Relaxed structures: Pm-3m ScAl3(110) on Cmc21 MoP2(111)

6 cells of ScAl3(110) on 4 of MoP2(111), with [001] along [10-1]; the film is strained by +0.1% and −3.9% in the plane and +1.5% along its normal. The learned potential PET-MAD placed the film on the substrate, for up to three pairs of terminations. DFT then relaxed up to 6 Å on each side of the interface, with the rest of the substrate held and the rest of the film rigid, and the same atoms of each slab alone.

The interface (72 Al, 40 Mo, 80 P and 24 Sc atoms), relaxed in r2SCAN+rVV10:
216
Lattice="1.714 11.6832 0 -10.7629 5.8416 0 0 0 38.4" pbc="T T F"
P -7.749 6.867 7.345
P -1.939 6.867 7.345
P -6.892 12.709 7.345
P -1.082 12.709 7.345
Mo -2.682 3.263 7.902
Mo -7.635 9.105 7.902
Mo -1.825 9.105 7.902
Mo -6.778 14.947 7.902
P -6.39 4.483 8.181
P -0.58 4.483 8.181
P -9.269 5.564 8.241
P -3.459 5.564 8.241
P -5.533 10.325 8.181
P 0.277 10.325 8.181
P -8.412 11.406 8.241
P -2.602 11.406 8.241
Mo -0.713 0.909 8.585
P -4.972 2.858 8.624
Mo -5.666 6.75 8.585
Mo 0.144 6.751 8.585
P -9.925 8.7 8.624
P -4.115 8.7 8.624
Mo -4.809 12.592 8.585
P -9.068 14.541 8.624
P -2.058 2.503 9.964
P -7.011 8.344 9.964
P -1.201 8.344 9.964
P -6.154 14.186 9.964
Mo -7.683 4.959 10.292
Mo -1.873 4.959 10.292
Mo -6.826 10.8 10.292
Mo -1.016 10.801 10.292
P -5.488 5.981 10.822
P 0.322 5.981 10.822
P -4.631 11.823 10.822
P 1.179 11.823 10.822
Mo 0.143 2.531 11.094
P -8.433 7.173 11.079
P -2.623 7.173 11.079
Mo -4.81 8.372 11.094
Mo 1 8.372 11.094
P -7.576 13.014 11.079
P -1.766 13.014 11.079
Mo -3.953 14.214 11.094
P -4.078 4.42 11.299
P -9.031 10.261 11.299
P -3.221 10.261 11.299
P -8.174 16.103 11.299
P -6.984 4.088 12.493
P -1.174 4.088 12.493
P -6.127 9.93 12.493
P -0.317 9.93 12.493
Mo -6.815 6.542 12.863
Mo -1.005 6.542 12.863
Mo -5.958 12.383 12.863
Mo -0.148 12.383 12.863
P -10.446 7.58 13.431
P -4.636 7.58 13.431
P -9.589 13.422 13.431
P -3.779 13.422 13.431
P -2.587 2.952 13.651
Mo -4.805 4.115 13.676
P -7.54 8.794 13.651
P -1.73 8.794 13.651
Mo -9.758 9.957 13.676
Mo -3.948 9.957 13.676
P -6.683 14.635 13.651
Mo -8.9 15.799 13.676
P -9.033 6.029 13.908
P -3.223 6.029 13.908
P -8.176 11.871 13.908
P -2.366 11.871 13.908
P -6.135 5.67 15.086
P -0.31 5.687 15.089
P -5.274 11.515 15.093
P 0.527 11.504 15.098
Mo -5.973 8.105 15.448
Mo -0.15 8.116 15.435
Mo -5.091 13.941 15.449
Mo -1.001 2.257 15.475
P -4.596 3.304 15.999
P -9.589 9.173 16.017
P -3.802 9.165 16.022
P -8.721 15.003 16.004
P -7.564 4.512 16.205
P -1.744 4.523 16.213
P -6.706 10.36 16.228
P -0.908 10.365 16.238
Mo -9.782 5.68 16.285
Mo -3.972 5.682 16.268
Mo -8.917 11.536 16.293
Mo -3.113 11.521 16.31
P -2.361 7.609 16.41
P -8.178 7.608 16.5
P -7.319 13.428 16.464
P -1.506 13.405 16.558
P -0.258 1.472 17.801
P -5.272 7.281 17.75
P 0.557 7.338 17.788
P -4.355 13.148 17.821
Mo -5.944 3.896 17.913
Mo 0.709 9.765 17.929
Mo -0.178 3.924 17.985
Mo -5.153 9.712 17.991
P -3.841 5.036 18.738
Mo -3.086 7.369 18.662
P -3 10.672 18.713
P -8.796 10.808 18.745
P -5.938 11.941 18.75
P -7.896 16.541 18.723
P -1.005 6.139 18.752
Mo -8.827 7.224 18.767
Mo -8.042 13.169 18.78
P -2.366 3.431 18.898
P -6.745 6.028 18.867
P -0.051 11.999 18.943
Mo -2.206 13.136 18.907
P -7.286 9.198 19.043
P -6.335 15.002 18.959
P -1.349 9.228 19.183
Sc -0.275 2.484 20.511
Sc -5.325 7.535 20.511
Sc -5.83 3.699 20.733
Sc 0.632 6.345 20.736
Sc 1.017 10.359 20.762
Al -1.751 11.095 20.86
Sc -4.524 11.358 20.858
Al -2.213 6.927 20.995
Al -7.314 11.819 20.953
Al -3.043 3.097 21.119
Al -8.154 8.094 21.117
Al -6.935 15.78 21.084
Al -3.474 9.126 22.232
Al -2.931 13.112 22.309
Al -8.542 13.992 22.256
Al -1.169 4.748 22.374
Al -4.089 5.318 22.368
Al -6.86 5.829 22.36
Al -9.765 6.306 22.364
Al -0.561 8.604 22.351
Al -6.25 9.647 22.37
Al -9.188 10.126 22.4
Al -0.023 12.58 22.42
Al -5.681 13.558 22.396
Al -0.065 2.58 23.82
Al -5.742 3.597 23.79
Al 0.524 6.492 23.805
Sc -2.311 6.979 23.845
Al -5.136 7.483 23.794
Al 1.065 10.365 23.787
Sc -1.77 10.853 23.76
Al -4.581 11.348 23.817
Sc -7.408 11.835 23.838
Sc -6.869 15.756 23.832
Sc -2.905 3.075 23.895
Sc -7.978 7.961 23.885
Al -1.177 4.787 25.264
Al -4.049 5.281 25.259
Al -6.84 5.759 25.259
Al -9.722 6.249 25.267
Al -0.605 8.68 25.258
Al -3.467 9.168 25.256
Al -6.258 9.658 25.27
Al -9.138 10.145 25.27
Al -0.042 12.553 25.255
Al -2.898 13.047 25.267
Al -5.704 13.551 25.255
Al -8.569 14.031 25.26
Sc -0.062 2.593 26.748
Al -2.894 3.08 26.75
Sc -5.73 3.567 26.748
Sc 0.509 6.488 26.748
Al -2.323 6.974 26.75
Sc -5.158 7.461 26.748
Al -7.99 7.948 26.75
Sc 1.08 10.382 26.748
Al -1.752 10.868 26.75
Sc -4.587 11.356 26.748
Al -7.419 11.842 26.75
Al -6.848 15.736 26.75
Al -1.169 4.783 28.236
Al -4.049 5.271 28.238
Al -6.836 5.756 28.236
Al -9.716 6.245 28.238
Al -0.598 8.677 28.236
Al -3.478 9.165 28.238
Al -6.265 9.651 28.236
Al -9.145 10.139 28.238
Al -0.026 12.572 28.236
Al -2.906 13.06 28.238
Al -5.694 13.545 28.236
Al -8.573 14.033 28.238
Sc -2.894 3.079 29.633
Sc -2.323 6.974 29.633
Sc -7.99 7.947 29.633
Sc -1.752 10.868 29.633
Sc -7.419 11.842 29.633
Sc -6.848 15.736 29.633
Al -0.061 2.595 29.821
Al -5.728 3.569 29.821
Al 0.511 6.49 29.821
Al -5.156 7.463 29.821
Al 1.082 10.384 29.821
Al -4.585 11.358 29.821
Al -1.125 4.771 31.105
Al -4.095 5.284 31.102
Al -6.792 5.745 31.105
Al -9.762 6.258 31.102
Al -0.553 8.666 31.105
Al -3.523 9.178 31.102
Al -6.22 9.639 31.105
Al -9.19 10.152 31.102
Al 0.018 12.56 31.105
Al -2.952 13.073 31.102
Al -5.649 13.534 31.105
Al -8.619 14.046 31.102

The strained slab of Pm-3m ScAl3(110) alone (72 Al and 24 Sc atoms), relaxed in r2SCAN+rVV10:
96
Lattice="1.714 11.6832 0 -10.7629 5.8416 0 0 0 24" pbc="T T F"
Sc -0.063 2.609 6.908
Al -2.897 3.096 6.937
Sc -5.731 3.583 6.908
Sc 0.508 6.503 6.908
Al -2.325 6.991 6.937
Sc -5.159 7.477 6.908
Al -7.993 7.964 6.937
Sc 1.079 10.398 6.908
Al -1.754 10.885 6.937
Sc -4.588 11.371 6.908
Al -7.421 11.859 6.937
Al -6.85 15.753 6.937
Al -1.196 4.802 8.353
Al -4.026 5.285 8.353
Al -6.863 5.775 8.354
Al -9.693 6.258 8.354
Al -0.625 8.696 8.353
Al -3.455 9.179 8.353
Al -6.292 9.669 8.354
Al -9.122 10.153 8.353
Al -0.054 12.59 8.354
Al -2.884 13.074 8.353
Al -5.721 13.564 8.353
Al -8.551 14.047 8.353
Al -0.063 2.61 9.828
Al -5.73 3.583 9.828
Al 0.508 6.504 9.828
Al -5.159 7.478 9.828
Al 1.08 10.398 9.828
Al -4.588 11.372 9.828
Sc -2.897 3.096 9.893
Sc -2.325 6.99 9.893
Sc -7.992 7.964 9.893
Sc -1.754 10.884 9.893
Sc -7.421 11.858 9.893
Sc -6.85 15.752 9.892
Al -1.178 4.8 11.29
Al -4.044 5.286 11.291
Al -6.846 5.773 11.29
Al -9.711 6.259 11.291
Al -0.607 8.694 11.29
Al -3.472 9.18 11.291
Al -6.274 9.668 11.29
Al -9.139 10.154 11.291
Al -0.036 12.589 11.29
Al -2.901 13.075 11.291
Al -5.703 13.562 11.29
Al -8.568 14.048 11.291
Sc -0.064 2.609 12.767
Al -2.896 3.095 12.768
Sc -5.731 3.582 12.767
Sc 0.507 6.503 12.767
Al -2.325 6.989 12.768
Sc -5.16 7.477 12.767
Al -7.992 7.963 12.768
Sc 1.079 10.398 12.767
Al -1.753 10.884 12.768
Sc -4.588 11.371 12.767
Al -7.42 11.857 12.768
Al -6.849 15.752 12.768
Al -1.171 4.798 14.255
Al -4.05 5.286 14.257
Al -6.838 5.772 14.255
Al -9.717 6.26 14.257
Al -0.599 8.693 14.255
Al -3.479 9.181 14.257
Al -6.266 9.666 14.255
Al -9.146 10.154 14.257
Al -0.028 12.587 14.255
Al -2.908 13.075 14.257
Al -5.695 13.561 14.255
Al -8.575 14.049 14.257
Sc -2.896 3.095 15.651
Sc -2.325 6.989 15.651
Sc -7.992 7.963 15.651
Sc -1.753 10.884 15.651
Sc -7.42 11.857 15.651
Sc -6.849 15.752 15.651
Al -0.062 2.611 15.84
Al -5.729 3.584 15.84
Al 0.509 6.505 15.84
Al -5.158 7.479 15.84
Al 1.081 10.4 15.84
Al -4.586 11.373 15.84
Al -1.126 4.787 17.124
Al -4.096 5.3 17.121
Al -6.793 5.76 17.124
Al -9.763 6.273 17.121
Al -0.555 8.681 17.124
Al -3.525 9.194 17.121
Al -6.222 9.655 17.124
Al -9.192 10.168 17.121
Al 0.017 12.576 17.124
Al -2.953 13.088 17.121
Al -5.651 13.549 17.124
Al -8.62 14.062 17.121

The interface (72 Al, 40 Mo, 80 P and 24 Sc atoms), relaxed in r2SCAN+rVV10:
216
Lattice="1.714 11.6832 0 -10.7629 5.8416 0 0 0 38.4" pbc="T T F"
P -7.749 6.867 7.37
P -1.939 6.867 7.37
P -6.892 12.709 7.37
P -1.082 12.709 7.37
Mo -2.682 3.263 7.928
Mo -7.635 9.105 7.928
Mo -1.825 9.105 7.928
Mo -6.778 14.947 7.928
P -6.39 4.483 8.207
P -0.58 4.483 8.207
P -5.533 10.325 8.207
P 0.277 10.325 8.207
P -9.269 5.564 8.267
P -3.459 5.564 8.267
P -8.412 11.406 8.267
P -2.602 11.406 8.267
Mo -0.713 0.909 8.611
P -4.972 2.858 8.649
Mo -5.666 6.75 8.611
Mo 0.144 6.751 8.611
P -9.925 8.7 8.649
P -4.115 8.7 8.649
Mo -4.809 12.592 8.611
P -9.068 14.541 8.649
P -2.058 2.503 9.989
P -7.011 8.344 9.989
P -1.201 8.344 9.989
P -6.154 14.186 9.989
Mo -7.683 4.959 10.317
Mo -1.873 4.959 10.317
Mo -6.826 10.8 10.317
Mo -1.016 10.801 10.317
P -5.488 5.981 10.847
P 0.322 5.981 10.847
P -4.631 11.823 10.847
P 1.179 11.823 10.847
Mo 0.143 2.531 11.12
P -8.433 7.173 11.105
P -2.623 7.173 11.105
Mo -4.81 8.372 11.12
Mo 1 8.372 11.12
P -7.576 13.014 11.105
P -1.766 13.014 11.105
Mo -3.953 14.214 11.12
P -4.078 4.42 11.324
P -9.031 10.261 11.324
P -3.221 10.261 11.324
P -8.174 16.103 11.324
P -6.984 4.088 12.518
P -1.174 4.088 12.518
P -6.127 9.93 12.518
P -0.317 9.93 12.518
Mo -6.815 6.542 12.889
Mo -1.005 6.542 12.889
Mo -5.958 12.383 12.889
Mo -0.148 12.383 12.889
P -10.446 7.58 13.456
P -4.636 7.58 13.456
P -9.589 13.422 13.456
P -3.779 13.422 13.456
P -2.587 2.952 13.677
Mo -4.805 4.115 13.701
P -7.54 8.794 13.677
P -1.73 8.794 13.677
Mo -9.758 9.957 13.701
Mo -3.948 9.957 13.701
P -6.683 14.635 13.677
Mo -8.9 15.799 13.701
P -9.033 6.029 13.933
P -3.223 6.029 13.933
P -8.176 11.871 13.933
P -2.366 11.871 13.933
P -6.128 5.675 15.102
P -0.337 5.67 15.099
P -5.278 11.515 15.108
P 0.54 11.52 15.105
Mo -1.008 2.268 15.477
Mo -5.961 8.115 15.492
Mo -0.153 8.114 15.479
Mo -5.104 13.948 15.471
P -4.644 3.299 16.018
P -9.611 9.148 16.031
P -8.744 15.009 16.041
P -3.792 9.179 16.064
P -7.544 4.513 16.24
P -1.738 4.511 16.268
Mo -9.775 5.679 16.308
Mo -3.961 5.678 16.313
P -6.71 10.358 16.256
P -0.881 10.378 16.255
Mo -8.923 11.525 16.272
Mo -3.116 11.536 16.309
P -3.215 1.764 16.52
P -8.184 7.593 16.509
P -2.385 7.591 16.503
P -7.333 13.431 16.506
P 0.589 7.306 17.75
P -0.261 1.465 17.774
P -5.222 7.311 17.771
P -4.378 13.12 17.803
Mo -5.986 3.821 18.001
Mo -0.18 3.871 18.024
Mo 0.702 9.699 18.045
Mo -5.14 9.729 18.075
P -8.757 10.69 18.54
P -3.844 4.835 18.65
P -6.689 6.036 18.743
P -0.935 6.079 18.683
P -2.948 10.834 18.737
P -5.955 11.925 18.694
P -7.928 16.571 18.736
Mo -8.82 7.153 18.823
Mo -3.052 7.205 18.845
P -1.545 9.196 18.803
P -0.017 11.965 18.835
Mo -8.032 13.018 18.822
Mo -2.189 13.115 18.818
P -6.462 15.011 18.876
P -7.404 9.121 19.131
P -2.308 3.432 19.309
Al 0.76 5.402 20.521
Al -4.038 9.242 20.498
Al -4.796 6.09 20.663
Al -10.563 6.878 20.703
Al -3.842 13.758 20.723
Al -9.277 14.655 20.688
Al -1.908 5.662 20.848
Al -6.461 10.485 20.775
Al -2.355 1.391 20.927
Al -7.408 6.419 20.982
Al -6.447 14.144 21.018
Al -1.238 9.19 21.064
Sc -8.65 8.761 21.863
Al -0.718 3.302 22.091
Sc -3.58 3.721 22.108
Al -6.419 4.236 22.192
Al 0.397 10.98 22.233
Sc -2.511 11.476 22.194
Al -0.192 7.178 22.324
Al -5.842 8.152 22.291
Al -5.266 12.124 22.326
Sc -8.142 12.473 22.331
Sc -7.548 16.442 22.33
Sc -3.043 7.608 22.45
Al -10.372 6.997 23.63
Al -2.466 1.555 23.683
Al -1.892 5.404 23.722
Al -4.76 5.903 23.721
Al -7.579 6.505 23.736
Al -6.987 10.289 23.715
Al -9.796 10.755 23.72
Al -3.548 13.741 23.7
Al -9.258 14.704 23.738
Al -1.336 9.364 23.833
Al -4.161 9.84 23.77
Al -6.44 14.231 23.773
Sc -0.762 3.26 25.183
Al -3.593 3.73 25.168
Sc -6.437 4.245 25.195
Sc -0.182 7.134 25.205
Al -3.018 7.618 25.245
Sc -5.835 8.125 25.229
Al -8.685 8.629 25.169
Sc 0.409 11.066 25.199
Al -2.44 11.563 25.185
Sc -5.279 12.024 25.208
Al -8.115 12.488 25.206
Al -7.542 16.447 25.2
Al -2.445 1.556 26.681
Al -1.873 5.45 26.681
Al -4.728 5.941 26.681
Al -7.54 6.424 26.681
Al -10.395 6.915 26.681
Al -1.302 9.345 26.681
Al -4.157 9.835 26.681
Al -6.969 10.318 26.681
Al -9.824 10.809 26.681
Al -3.586 13.73 26.681
Al -6.398 14.213 26.681
Al -9.253 14.703 26.681
Sc -3.587 3.75 28.077
Sc -3.016 7.644 28.077
Sc -8.683 8.618 28.077
Sc -2.445 11.539 28.077
Sc -8.112 12.512 28.077
Sc -7.54 16.407 28.077
Al -0.754 3.26 28.16
Al -6.421 4.234 28.16
Al -0.183 7.155 28.16
Al -5.85 8.128 28.16
Al 0.389 11.049 28.16
Al -5.278 12.023 28.16
Al -2.463 1.559 29.632
Al -1.892 5.453 29.632
Al -4.71 5.941 29.632
Al -7.559 6.427 29.632
Al -10.377 6.915 29.632
Al -1.321 9.348 29.632
Al -4.138 9.835 29.632
Al -6.988 10.321 29.632
Al -9.805 10.809 29.632
Al -3.567 13.73 29.632
Al -6.417 14.216 29.632
Al -9.234 14.704 29.632
Sc -0.755 3.264 31.1
Al -3.586 3.751 31.057
Sc -6.422 4.237 31.1
Sc -0.184 7.158 31.1
Al -3.015 7.645 31.057
Sc -5.851 8.132 31.1
Al -8.682 8.619 31.057
Sc 0.388 11.053 31.1
Al -2.443 11.54 31.057
Sc -5.279 12.026 31.1
Al -8.111 12.513 31.057
Al -7.539 16.407 31.057

The strained slab of Pm-3m ScAl3(110) alone (72 Al and 24 Sc atoms), relaxed in r2SCAN+rVV10:
96
Lattice="1.714 11.6832 0 -10.7629 5.8416 0 0 0 24" pbc="T T F"
Al -2.385 1.563 6.877
Al -1.813 5.458 6.878
Al -4.789 5.971 6.878
Al -7.48 6.431 6.878
Al -10.454 6.944 6.878
Al -1.242 9.354 6.876
Al -4.217 9.867 6.878
Al -6.908 10.327 6.878
Al -9.883 10.839 6.877
Al -3.646 13.759 6.878
Al -6.337 14.22 6.878
Al -9.311 14.735 6.878
Al -0.753 3.28 8.16
Al -6.42 4.255 8.159
Al -0.182 7.174 8.156
Al -5.849 8.149 8.158
Al 0.391 11.07 8.161
Al -5.278 12.043 8.161
Sc -3.587 3.766 8.344
Sc -3.016 7.661 8.343
Sc -8.682 8.634 8.344
Sc -2.444 11.555 8.345
Sc -8.111 12.529 8.344
Sc -7.539 16.423 8.345
Al -2.43 1.575 9.745
Al -1.859 5.47 9.744
Al -4.742 5.958 9.742
Al -7.526 6.443 9.745
Al -10.409 6.931 9.743
Al -1.288 9.364 9.745
Al -4.172 9.852 9.742
Al -6.955 10.337 9.745
Al -9.839 10.826 9.742
Al -3.6 13.747 9.743
Al -6.384 14.232 9.745
Al -9.267 14.72 9.743
Sc -0.754 3.28 11.242
Al -3.586 3.767 11.22
Sc -6.421 4.253 11.242
Sc -0.183 7.174 11.242
Al -3.015 7.661 11.219
Sc -5.85 8.148 11.243
Al -8.682 8.634 11.22
Sc 0.389 11.068 11.243
Al -2.444 11.555 11.22
Sc -5.279 12.042 11.242
Al -8.111 12.529 11.219
Al -7.539 16.424 11.22
Al -2.444 1.573 12.704
Al -1.873 5.468 12.704
Al -4.728 5.958 12.704
Al -7.54 6.441 12.704
Al -10.395 6.932 12.704
Al -1.302 9.362 12.704
Al -4.157 9.853 12.704
Al -6.969 10.335 12.704
Al -9.824 10.826 12.704
Al -3.585 13.747 12.704
Al -6.397 14.23 12.704
Al -9.252 14.721 12.704
Sc -3.587 3.767 14.101
Sc -3.015 7.661 14.101
Sc -8.683 8.635 14.101
Sc -2.444 11.556 14.101
Sc -8.111 12.529 14.101
Sc -7.54 16.424 14.101
Al -0.753 3.277 14.183
Al -6.421 4.251 14.183
Al -0.182 7.172 14.183
Al -5.849 8.146 14.183
Al 0.389 11.066 14.183
Al -5.278 12.04 14.183
Al -2.463 1.576 15.655
Al -1.892 5.47 15.655
Al -4.709 5.958 15.655
Al -7.559 6.444 15.655
Al -10.376 6.932 15.655
Al -1.32 9.365 15.655
Al -4.138 9.853 15.655
Al -6.987 10.338 15.655
Al -9.805 10.826 15.655
Al -3.566 13.747 15.655
Al -6.416 14.233 15.655
Al -9.234 14.721 15.655
Sc -0.755 3.281 17.124
Al -3.586 3.768 17.08
Sc -6.422 4.255 17.124
Sc -0.183 7.176 17.124
Al -3.014 7.662 17.08
Sc -5.85 8.149 17.124
Al -8.681 8.636 17.08
Sc 0.388 11.07 17.124
Al -2.443 11.557 17.08
Sc -5.279 12.043 17.124
Al -8.11 12.53 17.08
Al -7.539 16.425 17.08
